Relaxed surfaces of YCaO2 (P4/mmm)

Miller indices refer to the conventional cell with roughly a = 3.4 Å, c = 4.7 Å. A slab's termination, or an adsorbate's site, needn't be the most stable one. Unless it was free, the lattice is the bulk crystal's, which may come from another functional.

A (001) slab with CaO beyond the crystal's formula (Ca3O5Y2), relaxed in PBEsol:
10
Lattice="3.3588 0 0 0 3.3588 0 0 0 24.7755" pbc="T T F"
Ca 1.679 1.679 7.528
O 0 0 7.772
Y 0 0 10.02
O 1.679 1.679 9.958
O 0 0 12.388
Ca 1.679 1.679 12.388
Y 0 0 14.756
O 1.679 1.679 14.817
O 0 0 17.004
Ca 1.679 1.679 17.247

A (001) slab with YO beyond the crystal's formula (Ca2O5Y3), relaxed in PBEsol:
10
Lattice="3.3588 0 0 0 3.3588 0 0 0 24.7755" pbc="T T F"
Y 0 0 7.673
O 1.679 1.679 7.68
O 0 0 9.966
Ca 1.679 1.679 10.028
Y 0 0 12.388
O 1.679 1.679 12.388
Ca 1.679 1.679 14.747
O 0 0 14.81
Y 0 0 17.102
O 1.679 1.679 17.095

A (001) slab with Y4O6 beyond the crystal's formula (Ca4O14Y8), relaxed in PBEsol:
26
Lattice="3.3588 0 0 0 6.7176 0 0 0 29.5132" pbc="T T F"
O 1.679 1.679 7.717
O 1.679 5.038 7.832
Y 0 0.069 7.987
Y 0 3.29 7.987
O 0 3.507 10.084
Ca 1.679 5.038 10.135
O 0 6.57 10.084
Y 0 0.07 12.321
Y 0 3.289 12.321
O 1.679 5.038 12.405
O 1.679 1.679 12.462
Ca 1.679 5.038 14.722
O 0 0 14.757
Ca 1.679 1.679 14.791
O 0 3.359 14.757
O 1.679 1.679 17.108
O 1.679 5.038 17.051
Y 0 3.429 17.193
Y 0 6.648 17.193
O 0 0.148 19.429
Ca 1.679 1.679 19.378
O 0 3.211 19.429
Y 0 3.428 21.526
Y 0 6.649 21.526
O 1.679 1.679 21.681
O 1.679 5.038 21.796
